Relaxed structures from a DFT study of W on Hf's site next to interstitial H in HfZrO4 (Pc)

They can include metastable forms and reference structures, such as a clean host or a free molecule. Learned potentials proposed many of the starting structures, and made any amorphous part.

A periodic cell (HHf23O96WZr24, charge +1, net moment 2 μB), relaxed in HSE06:
145
Lattice="-5.2703 -10.0914 5.0721 -5.2277 5.0457 -10.1443 5.2845 -5.0457 -10.1443" pbc="T T T"
Zr -0.094 -1.183 -17.75
O -1.386 -4.872 -16.457
O -1.331 0.173 -16.481
O -0.622 -2.201 -15.933
Hf -2.428 -6.241 -15.202
Hf 0.141 -3.908 -15.174
Hf -2.399 -1.174 -15.21
O -3.783 -0.178 -13.959
O -1.154 0.174 -13.95
O -3.797 -5.233 -13.945
O -1.178 -4.887 -13.935
O -4.519 -7.925 -13.407
O -1.891 -7.237 -13.399
O -4.523 -2.871 -13.408
O 0.717 -2.895 -13.385
O -1.888 -2.19 -13.417
Zr -2.751 -8.921 -12.668
Zr -5.382 -6.238 -12.667
Zr -0.122 -6.244 -12.657
Zr -2.764 -3.87 -12.67
Zr 2.494 -3.852 -12.658
Zr -0.118 -1.189 -12.673
Zr -2.749 1.18 -12.673
O -3.933 -10.33 -11.369
O -1.349 -9.879 -11.375
O -4.015 -5.234 -11.4
O 1.255 -5.225 -11.408
O -1.384 -4.862 -11.401
O 3.874 -4.862 -11.405
O -4.012 -0.186 -11.418
O -1.381 0.176 -11.408
O -3.319 -7.906 -10.87
O -5.95 -7.247 -10.861
O -0.683 -7.221 -10.852
O -3.33 -2.866 -10.872
O 1.932 -2.847 -10.873
O -5.956 -2.192 -10.868
O -0.694 -2.196 -10.865
O -3.316 2.17 -10.842
Hf -2.425 -1.2 -10.166
Hf -5.069 1.169 -10.153
W -2.348 -11.127 -10.065
Hf -5.034 -8.928 -10.138
Hf 0.234 -8.896 -10.143
Hf -2.431 -6.219 -10.136
Hf 2.839 -6.216 -10.135
Hf -5.066 -3.875 -10.138
Hf 0.199 -3.877 -10.142
O -3.798 -10.279 -8.865
O -1.197 -9.868 -8.875
O -3.812 -5.225 -8.876
O 1.453 -5.221 -8.878
O -6.441 -4.866 -8.87
O -1.18 -4.858 -8.875
O 4.08 -4.868 -8.878
O -3.821 -0.213 -8.91
O -6.434 0.181 -8.864
O -1.19 0.171 -8.886
O -1.928 -12.231 -8.412
O -4.537 -7.918 -8.338
O 0.729 -7.909 -8.33
O -7.168 -7.219 -8.329
O -1.913 -7.205 -8.323
O 3.368 -7.224 -8.329
O -4.542 -2.87 -8.335
O 0.723 -2.865 -8.336
O -7.167 -2.176 -8.328
O -1.913 -2.169 -8.332
O -4.516 2.16 -8.312
Zr -2.757 1.126 -7.729
Zr -0.13 -11.267 -7.598
Zr -2.773 -8.886 -7.584
Zr 2.492 -8.906 -7.595
Zr -5.395 -6.228 -7.601
Zr -0.138 -6.22 -7.599
Zr -8.02 -3.868 -7.596
Zr -2.771 -3.863 -7.605
Zr 2.499 -3.867 -7.601
Zr -5.4 -1.191 -7.589
Zr -0.132 -1.195 -7.599
O -4.027 -10.268 -6.328
O 1.225 -10.278 -6.329
O -1.394 -9.907 -6.333
O -9.278 -5.238 -6.33
O -4.02 -5.226 -6.33
O 1.248 -5.23 -6.333
O -6.648 -4.859 -6.321
O -1.387 -4.846 -6.327
O -4.031 -0.115 -6.344
O -1.433 0.237 -6.323
O -0.721 -12.295 -5.829
O -3.339 -7.897 -5.782
O 1.939 -7.905 -5.786
O -5.964 -7.236 -5.8
O -0.703 -7.231 -5.794
O -8.596 -2.866 -5.79
O 1.921 -2.857 -5.8
O -3.349 -2.843 -5.802
O -5.961 -2.186 -5.782
O -0.704 -2.167 -5.788
O -3.244 2.203 -5.687
H -2.51 1.646 -5.388
Hf 0.183 -13.967 -5.071
Hf -2.442 -11.259 -5.066
Hf -5.069 -8.912 -5.069
Hf 0.186 -8.913 -5.065
Hf -7.696 -6.228 -5.067
Hf -2.437 -6.212 -5.066
Hf -5.073 -3.88 -5.06
Hf 0.194 -3.869 -5.067
Hf -2.445 -1.188 -5.065
O -3.825 -10.271 -3.803
O -1.193 -9.915 -3.804
O -9.082 -5.237 -3.796
O -3.822 -5.227 -3.803
O -6.452 -4.88 -3.785
O -1.19 -4.864 -3.801
O -3.821 -0.171 -3.812
O -1.206 0.209 -3.808
O -1.917 -12.275 -3.274
O -7.171 -7.248 -3.275
O -1.926 -7.223 -3.265
O -4.546 -2.872 -3.259
O 0.707 -2.865 -3.262
O -1.922 -2.17 -3.271
O -4.561 -7.922 -3.249
Zr -2.781 -8.909 -2.531
Zr -5.419 -6.241 -2.508
Zr -0.153 -6.234 -2.532
Zr -2.776 -3.87 -2.534
Zr -0.157 -1.176 -2.537
O -4.047 -10.271 -1.258
O -1.417 -9.913 -1.255
O -4.024 -5.227 -1.26
O -1.404 -4.856 -1.253
O -3.36 -7.89 -0.723
O -6.007 -7.199 -0.674
O -3.34 -2.849 -0.725
O -0.714 -2.185 -0.722
Hf -2.455 -11.274 0.008
Hf -5.061 -8.903 0.012
Hf -2.451 -6.216 0.009
O -3.842 -10.263 1.266
O -3.842 -5.222 1.271
O -4.566 -7.91 1.819

A periodic cell (HHf23O96WZr24, net moment 1 μB), relaxed in HSE06:
145
Lattice="-5.2703 -10.0914 5.0721 -5.2277 5.0457 -10.1443 5.2845 -5.0457 -10.1443" pbc="T T T"
Zr -0.104 -1.177 -17.734
O -1.361 0.175 -16.469
O -1.366 -4.883 -16.435
O -0.675 -2.179 -15.851
W 0.263 -3.916 -15.299
Hf -2.416 -6.225 -15.2
Hf -2.405 -1.191 -15.198
O -1.138 -4.808 -13.99
O -3.788 -5.218 -13.946
O -3.797 -0.18 -13.948
O -1.152 0.179 -13.943
O 0.719 -2.866 -13.571
O -4.513 -7.896 -13.406
O -1.89 -7.195 -13.402
O -4.527 -2.867 -13.407
O -1.919 -2.143 -13.361
Zr -2.74 -8.898 -12.664
Zr -5.381 -6.223 -12.674
Zr -0.122 -6.207 -12.701
Zr -2.75 -3.851 -12.676
Zr 2.496 -3.868 -12.706
Zr -0.12 -1.201 -12.692
Zr -2.746 1.178 -12.684
O -3.996 -10.288 -11.396
O -1.379 -9.906 -11.394
O -4.007 -5.23 -11.403
O 1.251 -5.226 -11.424
O -1.378 -4.862 -11.422
O 3.863 -4.848 -11.407
O -4.006 -0.19 -11.393
O -1.379 0.179 -11.406
O -3.32 -7.903 -10.861
O -5.951 -7.24 -10.876
O -0.69 -7.23 -10.874
O -3.321 -2.859 -10.854
O 1.904 -2.832 -10.936
O -5.948 -2.188 -10.858
O -0.698 -2.196 -10.878
O -3.318 2.195 -10.924
Hf -5.048 1.189 -10.155
Hf -2.423 -11.262 -10.123
Hf -5.053 -8.916 -10.136
Hf 0.2 -8.908 -10.14
Hf -2.423 -6.218 -10.146
Hf 2.837 -6.22 -10.145
Hf -5.052 -3.872 -10.135
Hf 0.202 -3.872 -10.147
Hf -2.427 -1.171 -10.139
O -3.798 -10.262 -8.872
O -1.174 -9.917 -8.874
O -3.803 -5.224 -8.874
O 1.461 -5.221 -8.887
O -6.433 -4.864 -8.868
O -1.173 -4.868 -8.886
O 4.093 -4.876 -8.87
O -6.424 0.2 -8.858
O -1.187 0.178 -8.878
O -3.82 -0.153 -8.846
O -4.451 2.317 -8.502
O -7.159 -7.231 -8.352
O 0.729 -2.866 -8.356
O -1.912 -12.263 -8.321
O -4.536 -7.91 -8.335
O 0.731 -7.913 -8.332
O -1.902 -7.225 -8.343
O 3.369 -7.228 -8.319
O -4.534 -2.863 -8.326
O -7.162 -2.172 -8.329
O -1.908 -2.178 -8.336
Zr -0.132 -11.277 -7.598
Zr -2.767 -8.902 -7.596
Zr 2.492 -8.909 -7.594
Zr -5.403 -6.233 -7.593
Zr -0.136 -6.229 -7.604
Zr -8.021 -3.865 -7.591
Zr -2.766 -3.866 -7.597
Zr 2.494 -3.864 -7.597
Zr -5.399 -1.187 -7.588
Zr -0.136 -1.179 -7.61
Zr -2.789 1.184 -7.575
H -5.018 1.389 -6.79
O -4.031 -10.274 -6.338
O 1.235 -10.275 -6.329
O -1.397 -9.907 -6.33
O -9.292 -5.228 -6.32
O -4.029 -5.245 -6.33
O 1.236 -5.234 -6.337
O -6.671 -4.881 -6.317
O -1.391 -4.873 -6.338
O -3.964 -0.323 -6.263
O -1.379 0.181 -6.339
O -0.71 -12.275 -5.789
O -3.336 -7.905 -5.79
O 1.922 -7.907 -5.788
O -5.971 -7.24 -5.784
O -0.708 -7.239 -5.797
O -3.31 -2.909 -5.767
O 1.923 -2.858 -5.802
O -8.599 -2.849 -5.799
O -5.972 -2.216 -5.795
O -0.7 -2.201 -5.807
O -3.3 2.134 -5.743
Hf 0.187 -13.953 -5.062
Hf -2.448 -11.268 -5.08
Hf -5.077 -8.921 -5.071
Hf 0.185 -8.917 -5.066
Hf -2.443 -6.222 -5.067
Hf -5.069 -3.884 -5.062
Hf 0.191 -3.881 -5.072
Hf -2.418 -1.205 -5.068
Hf -7.72 -6.24 -5.043
O -3.823 -10.275 -3.808
O -1.197 -9.913 -3.804
O -9.06 -5.179 -3.794
O -3.82 -5.233 -3.795
O -6.444 -4.872 -3.79
O -1.195 -4.864 -3.804
O -3.856 -0.16 -3.84
O -1.197 0.177 -3.808
O -1.922 -12.28 -3.283
O -4.548 -7.921 -3.26
O -1.92 -7.223 -3.262
O -4.552 -2.865 -3.262
O 0.702 -2.864 -3.281
O -7.165 -7.239 -3.243
O -1.933 -2.167 -3.248
Zr -2.781 -8.909 -2.532
Zr -5.404 -6.235 -2.521
Zr -0.155 -6.228 -2.525
Zr -2.785 -3.863 -2.526
Zr -0.149 -1.183 -2.527
O -4.031 -10.278 -1.26
O -1.408 -9.905 -1.255
O -4.038 -5.225 -1.252
O -1.412 -4.863 -1.256
O -3.351 -7.895 -0.723
O -5.981 -7.234 -0.709
O -3.347 -2.855 -0.713
O -0.733 -2.19 -0.745
Hf -2.454 -11.267 0.004
Hf -5.08 -8.919 0.001
Hf -2.453 -6.219 0.01
O -3.832 -10.269 1.271
O -3.828 -5.223 1.274
O -4.565 -7.916 1.808

A periodic cell (HHf23O96WZr24, charge -1, net moment 2 μB), relaxed in HSE06:
145
Lattice="-5.2703 -10.0914 5.0721 -5.2277 5.0457 -10.1443 5.2845 -5.0457 -10.1443" pbc="T T T"
Zr -0.018 -1.318 -17.615
O -1.499 -5.007 -16.605
O -1.361 0.122 -16.445
O -0.638 -2.269 -15.807
Hf -2.404 -6.205 -15.231
Hf -2.396 -1.221 -15.19
W 0.588 -3.768 -14.998
O -3.765 -5.216 -13.951
O -1.085 -4.805 -14.03
O -3.801 -0.187 -13.97
O -1.177 0.201 -13.935
O -4.503 -7.898 -13.411
O -1.886 -7.191 -13.403
O -4.513 -2.875 -13.411
O -1.927 -2.124 -13.334
O 0.65 -2.917 -13.133
Zr -2.753 -8.885 -12.669
Zr -5.365 -6.224 -12.669
Zr -0.14 -6.216 -12.689
Zr -2.721 -3.862 -12.696
Zr 2.504 -3.875 -12.655
Zr -2.754 1.175 -12.699
Zr -0.148 -1.14 -12.63
O -4.018 -10.173 -11.388
O -1.391 -9.913 -11.4
O -4.005 -5.219 -11.405
O 1.267 -5.25 -11.378
O -1.369 -4.858 -11.426
O 3.887 -4.872 -11.383
O -4.001 -0.208 -11.431
O -1.385 0.193 -11.394
O -3.324 -7.867 -10.852
O -5.955 -7.239 -10.876
O -3.307 -2.873 -10.852
O -5.955 -2.204 -10.895
O -3.316 2.185 -10.915
O -0.697 -7.235 -10.85
O 1.971 -2.875 -10.806
O -0.679 -2.163 -10.792
Hf -5.063 1.148 -10.201
Hf -2.432 -11.237 -10.137
Hf -5.071 -8.898 -10.126
Hf 0.206 -8.906 -10.139
Hf -2.419 -6.205 -10.138
Hf 2.863 -6.231 -10.1
Hf -5.054 -3.86 -10.134
Hf 0.231 -3.867 -10.142
Hf -2.427 -1.192 -10.141
O -3.831 -10.294 -8.862
O -1.193 -9.886 -8.877
O -3.806 -5.225 -8.873
O 1.472 -5.228 -8.863
O -6.431 -4.876 -8.878
O -1.168 -4.856 -8.888
O -3.818 -0.2 -8.897
O -6.431 0.17 -8.93
O -1.174 0.171 -8.881
O 4.128 -4.912 -8.835
O -4.526 2.174 -8.489
O -7.159 -2.206 -8.376
O -1.932 -12.215 -8.287
O -4.536 -7.918 -8.322
O 0.71 -7.908 -8.342
O -7.158 -7.224 -8.346
O -1.921 -7.207 -8.318
O 3.384 -7.242 -8.281
O -4.544 -2.866 -8.33
O 0.731 -2.88 -8.311
O -1.919 -2.164 -8.309
Zr -2.789 1.173 -7.67
Zr -0.152 -11.277 -7.593
Zr -2.768 -8.906 -7.594
Zr 2.485 -8.931 -7.605
Zr -5.396 -6.223 -7.6
Zr -0.134 -6.222 -7.609
Zr -8.025 -3.853 -7.594
Zr -2.78 -3.852 -7.602
Zr 2.529 -3.897 -7.586
Zr -5.414 -1.151 -7.578
Zr -0.134 -1.194 -7.607
O -4.027 -10.266 -6.309
O 1.172 -10.267 -6.322
O -1.414 -9.905 -6.32
O -9.286 -5.24 -6.318
O -4.023 -5.222 -6.328
O 1.234 -5.237 -6.337
O -6.657 -4.87 -6.331
O -1.394 -4.851 -6.343
O -4.02 -0.117 -6.334
O -1.411 0.219 -6.335
O -3.508 2.474 -6.16
O -0.697 -12.292 -5.776
O -3.334 -7.897 -5.788
O 1.924 -7.918 -5.787
O -5.953 -7.234 -5.804
O -0.702 -7.228 -5.799
O -8.587 -2.855 -5.803
O 1.936 -2.87 -5.785
O -3.334 -2.845 -5.787
O -5.953 -2.213 -5.792
O -0.704 -2.174 -5.792
Hf -2.428 -11.278 -5.05
Hf -5.07 -8.905 -5.054
Hf 0.179 -8.913 -5.067
Hf -7.705 -6.229 -5.073
Hf -2.438 -6.213 -5.079
Hf -5.07 -3.871 -5.055
Hf 0.191 -3.876 -5.086
Hf -2.44 -1.158 -5.079
Hf 0.187 -13.986 -5.038
H -3.033 1.432 -4.502
O -3.809 -10.271 -3.791
O -1.178 -9.923 -3.794
O -9.033 -5.223 -3.78
O -3.814 -5.245 -3.801
O -6.44 -4.868 -3.799
O -1.192 -4.871 -3.824
O -1.189 0.16 -3.793
O -3.881 -0.334 -3.747
O -4.547 -7.918 -3.251
O -7.141 -7.249 -3.317
O -1.917 -7.24 -3.286
O 0.707 -2.875 -3.281
O -1.921 -2.19 -3.282
O -1.907 -12.283 -3.248
O -4.571 -2.915 -3.221
Zr -0.154 -6.238 -2.557
Zr -2.777 -8.91 -2.523
Zr -5.415 -6.229 -2.531
Zr -2.789 -3.855 -2.531
Zr -0.152 -1.197 -2.527
O -4.043 -10.284 -1.252
O -1.414 -9.911 -1.255
O -4.05 -5.239 -1.256
O -1.417 -4.888 -1.295
O -0.738 -2.22 -0.765
O -3.372 -7.902 -0.73
O -6.031 -7.25 -0.7
O -3.328 -2.874 -0.689
Hf -2.46 -11.266 0.006
Hf -5.09 -8.924 0.006
Hf -2.456 -6.224 -0.003
O -3.834 -10.27 1.273
O -3.846 -5.243 1.267
O -4.581 -7.92 1.807

A periodic cell (HHf23O96WZr24, charge +1, net moment 2 μB), relaxed in DD-r2SCAN (20.5% exact exchange):
145
Lattice="-5.2573 -10.0683 5.0593 -5.2122 5.0342 -10.1186 5.2723 -5.0342 -10.1186" pbc="T T T"
Zr -0.09 -1.176 -17.705
O -1.371 -4.856 -16.416
O -1.318 0.179 -16.439
O -0.614 -2.189 -15.879
Hf -2.42 -6.222 -15.164
Hf -2.391 -1.167 -15.172
Hf 0.144 -3.899 -15.137
O -3.792 -5.226 -13.912
O -1.179 -4.865 -13.903
O -3.779 -0.184 -13.926
O -1.157 0.184 -13.918
O -4.513 -7.916 -13.362
O -1.891 -7.207 -13.355
O -4.516 -2.874 -13.364
O -1.888 -2.172 -13.372
O 0.712 -2.894 -13.344
Zr -2.74 -8.899 -12.637
Zr -5.364 -6.219 -12.636
Zr -0.118 -6.226 -12.627
Zr -2.753 -3.86 -12.638
Zr 2.491 -3.843 -12.624
Zr -0.114 -1.183 -12.641
Zr -2.738 1.178 -12.641
O -3.994 -5.224 -11.371
O 1.262 -5.216 -11.378
O -1.369 -4.846 -11.372
O 3.874 -4.847 -11.376
O -3.991 -0.188 -11.387
O -1.367 0.181 -11.379
O -3.917 -10.307 -11.342
O -1.337 -9.853 -11.347
O -3.304 -7.89 -10.829
O -5.929 -7.223 -10.821
O -0.676 -7.199 -10.812
O -3.315 -2.862 -10.831
O 1.932 -2.843 -10.832
O -5.934 -2.181 -10.827
O -0.687 -2.185 -10.825
O -3.301 2.163 -10.8
Hf -5.022 -8.906 -10.113
Hf 0.234 -8.876 -10.117
Hf -2.423 -6.2 -10.112
Hf 2.832 -6.198 -10.11
Hf -5.051 -3.866 -10.113
Hf 0.199 -3.868 -10.116
Hf -2.418 -1.192 -10.14
Hf -5.053 1.167 -10.127
W -2.343 -11.098 -10.041
O -1.198 -9.836 -8.855
O -3.808 -5.218 -8.857
O 1.443 -5.215 -8.858
O -6.43 -4.845 -8.851
O -1.184 -4.838 -8.856
O 4.063 -4.847 -8.858
O -3.816 -0.216 -8.888
O -1.191 0.178 -8.869
O -3.793 -10.256 -8.846
O -6.423 0.19 -8.845
O -1.927 -12.193 -8.377
O -4.532 -7.907 -8.305
O 0.72 -7.901 -8.299
O -7.156 -7.189 -8.297
O -1.914 -7.176 -8.292
O 3.352 -7.195 -8.297
O -4.537 -2.873 -8.303
O 0.714 -2.868 -8.304
O -7.154 -2.157 -8.296
O -1.914 -2.151 -8.3
O -4.512 2.146 -8.28
Zr -2.748 1.127 -7.707
Zr -0.127 -11.239 -7.58
Zr -2.763 -8.864 -7.563
Zr 2.487 -8.885 -7.577
Zr -5.379 -6.209 -7.582
Zr -0.134 -6.202 -7.581
Zr -7.996 -3.858 -7.578
Zr -2.761 -3.854 -7.587
Zr 2.494 -3.857 -7.582
Zr -5.382 -1.185 -7.571
Zr -0.13 -1.188 -7.581
O 1.232 -10.257 -6.312
O -4.006 -10.247 -6.311
O -1.381 -9.879 -6.317
O -9.244 -5.228 -6.314
O -4 -5.216 -6.313
O 1.253 -5.22 -6.316
O -6.621 -4.842 -6.305
O -1.374 -4.83 -6.311
O -4.009 -0.118 -6.326
O -1.417 0.239 -6.31
O -0.715 -12.262 -5.801
O -3.325 -7.881 -5.753
O 1.938 -7.89 -5.758
O -5.944 -7.214 -5.772
O -0.697 -7.208 -5.767
O -8.568 -2.861 -5.762
O 1.921 -2.853 -5.771
O -3.335 -2.839 -5.774
O -5.94 -2.175 -5.754
O -0.697 -2.157 -5.76
O -3.234 2.195 -5.665
H -2.503 1.644 -5.362
Hf 0.183 -13.936 -5.059
Hf -2.435 -11.229 -5.054
Hf -5.055 -8.892 -5.057
Hf 0.186 -8.893 -5.053
Hf -7.675 -6.209 -5.055
Hf -2.43 -6.193 -5.054
Hf 0.194 -3.861 -5.055
Hf -2.439 -1.182 -5.054
Hf -5.059 -3.871 -5.048
O -3.822 -10.254 -3.796
O -1.196 -9.883 -3.798
O -9.064 -5.23 -3.79
O -3.819 -5.221 -3.796
O -6.441 -4.86 -3.779
O -1.194 -4.843 -3.795
O -3.818 -0.176 -3.805
O -1.212 0.219 -3.804
O -1.919 -12.233 -3.255
O -7.16 -7.218 -3.256
O -1.925 -2.152 -3.252
O -4.556 -7.913 -3.231
O -1.928 -7.193 -3.247
O -4.542 -2.875 -3.239
O 0.698 -2.868 -3.241
Zr -2.771 -8.888 -2.526
Zr -5.402 -6.223 -2.503
Zr -0.151 -6.215 -2.526
Zr -2.767 -3.86 -2.528
Zr -0.155 -1.17 -2.532
O -4.026 -10.249 -1.255
O -1.404 -9.885 -1.253
O -4.006 -5.217 -1.256
O -1.392 -4.84 -1.251
O -3.347 -7.874 -0.709
O -5.988 -7.18 -0.662
O -3.327 -2.845 -0.71
O -0.708 -2.175 -0.707
Hf -2.449 -11.243 0.007
Hf -5.047 -8.884 0.01
Hf -2.445 -6.198 0.008
O -3.841 -10.246 1.259
O -3.839 -5.216 1.265
O -4.561 -7.902 1.824

A periodic cell (HHf23O96WZr24, net moment 1 μB), relaxed in DD-r2SCAN (20.5% exact exchange):
145
Lattice="-5.2573 -10.0683 5.0593 -5.2122 5.0342 -10.1186 5.2723 -5.0342 -10.1186" pbc="T T T"
Zr -0.098 -1.173 -17.689
O -1.359 -4.872 -16.393
O -1.347 0.18 -16.425
O -0.668 -2.166 -15.794
W 0.262 -3.906 -15.256
Hf -2.409 -6.209 -15.16
Hf -2.398 -1.184 -15.159
O -1.142 -4.79 -13.954
O -3.784 -5.212 -13.912
O -3.793 -0.186 -13.914
O -1.155 0.187 -13.909
O 0.715 -2.869 -13.52
O -4.508 -7.889 -13.36
O -1.892 -7.167 -13.356
O -4.521 -2.871 -13.36
O -1.919 -2.128 -13.317
Zr -0.119 -6.192 -12.666
Zr 2.493 -3.859 -12.673
Zr -0.116 -1.194 -12.659
Zr -2.736 1.175 -12.652
Zr -2.73 -8.878 -12.632
Zr -5.364 -6.206 -12.642
Zr -2.738 -3.843 -12.644
O -3.976 -10.267 -11.366
O -1.365 -9.88 -11.363
O -3.986 -5.22 -11.372
O 1.258 -5.217 -11.393
O -1.364 -4.846 -11.39
O 3.864 -4.832 -11.376
O -3.985 -0.192 -11.364
O -1.366 0.184 -11.375
O 1.905 -2.83 -10.892
O -3.303 2.188 -10.886
O -3.306 -7.888 -10.819
O -5.93 -7.218 -10.834
O -0.683 -7.209 -10.832
O -3.307 -2.856 -10.813
O -5.926 -2.178 -10.817
O -0.691 -2.186 -10.836
Hf -2.416 -11.233 -10.098
Hf -5.039 -8.896 -10.11
Hf 0.201 -8.89 -10.113
Hf -2.416 -6.2 -10.119
Hf 2.831 -6.203 -10.118
Hf -5.037 -3.864 -10.109
Hf 0.203 -3.865 -10.12
Hf -2.42 -1.165 -10.113
Hf -5.032 1.185 -10.13
O -3.795 -10.244 -8.852
O -1.177 -9.885 -8.853
O -3.8 -5.218 -8.853
O 1.45 -5.217 -8.866
O -1.177 -4.847 -8.864
O -1.191 0.188 -8.856
O 4.076 -4.857 -8.849
O -6.423 -4.844 -8.847
O -3.815 -0.159 -8.827
O -6.411 0.209 -8.837
O -4.44 2.304 -8.475
O -1.913 -12.223 -8.289
O -4.53 -7.902 -8.303
O 0.722 -7.905 -8.299
O -7.146 -7.202 -8.32
O -1.903 -7.196 -8.309
O 3.356 -7.201 -8.286
O -4.529 -2.867 -8.294
O 0.72 -2.87 -8.322
O -7.15 -2.155 -8.297
O -1.91 -2.161 -8.303
Zr -0.13 -11.248 -7.578
Zr -2.758 -8.883 -7.577
Zr 2.487 -8.89 -7.574
Zr -5.386 -6.216 -7.574
Zr -0.133 -6.212 -7.584
Zr -7.998 -3.857 -7.572
Zr -2.756 -3.858 -7.577
Zr 2.49 -3.856 -7.577
Zr -5.383 -1.183 -7.569
Zr -0.133 -1.174 -7.59
Zr -2.776 1.18 -7.559
H -5.011 1.393 -6.761
O -4.011 -10.252 -6.32
O 1.238 -10.254 -6.311
O -1.385 -9.879 -6.312
O -9.258 -5.219 -6.303
O -4.009 -5.235 -6.312
O 1.242 -5.225 -6.319
O -6.644 -4.865 -6.3
O -1.378 -4.856 -6.32
O -3.947 -0.317 -6.252
O -1.367 0.186 -6.321
O -0.704 -12.242 -5.76
O -3.323 -7.889 -5.761
O 1.921 -7.892 -5.758
O -5.951 -7.218 -5.756
O -0.702 -7.216 -5.768
O 1.923 -2.855 -5.773
O -8.572 -2.846 -5.771
O -5.951 -2.205 -5.765
O -0.693 -2.19 -5.778
O -3.298 -2.903 -5.738
O -3.287 2.128 -5.718
Hf -2.441 -11.239 -5.066
Hf -5.063 -8.901 -5.057
Hf 0.184 -8.897 -5.052
Hf -2.436 -6.204 -5.053
Hf 0.191 -3.873 -5.058
Hf -2.411 -1.199 -5.054
Hf 0.187 -13.923 -5.049
Hf -7.699 -6.222 -5.03
Hf -5.056 -3.876 -5.048
O -3.82 -10.258 -3.8
O -1.202 -9.882 -3.797
O -9.043 -5.173 -3.786
O -3.817 -5.228 -3.788
O -6.434 -4.852 -3.783
O -1.199 -4.843 -3.796
O -3.851 -0.168 -3.832
O -1.201 0.185 -3.8
O -1.924 -12.239 -3.262
O 0.693 -2.868 -3.262
O -4.543 -7.912 -3.24
O -7.151 -7.21 -3.224
O -1.922 -7.194 -3.243
O -4.548 -2.869 -3.241
O -1.936 -2.149 -3.229
Zr -2.772 -8.889 -2.526
Zr -5.388 -6.217 -2.514
Zr -0.153 -6.212 -2.519
Zr -2.776 -3.855 -2.519
Zr -0.147 -1.178 -2.521
O -4.012 -10.257 -1.255
O -1.396 -9.877 -1.25
O -1.4 -4.848 -1.252
O -4.019 -5.215 -1.247
O -3.338 -7.88 -0.707
O -5.961 -7.213 -0.693
O -3.335 -2.851 -0.697
O -0.729 -2.181 -0.731
Hf -2.448 -11.238 0.004
Hf -5.067 -8.899 0.002
Hf -2.447 -6.201 0.011
O -3.829 -10.252 1.266
O -3.826 -5.218 1.269
O -4.562 -7.908 1.815
